Relaxed crystal structures

SrAgP (P-62m), relaxed in r2SCAN:
{"group": "P-62m", "cell": {"a": 7.282, "c": 4.38}, "sites": [["Sr", "3g", 0.5861, 0, 0.5], ["Ag", "3f", 0.2459, 0, 0], ["P", "1b", 0, 0, 0.5], ["P", "2c", "1/3", "2/3", 0]]}

CaAgP (Pnma), relaxed in r2SCAN:
{"group": "Pnma", "cell": {"a": 7.14, "b": 4.182, "c": 8.021}, "sites": [["Ca", "4c", 0.0313, 0.25, 0.6827], ["Ag", "4c", 0.1407, 0.25, 0.0594], ["P", "4c", 0.2527, 0.25, 0.3759]]}
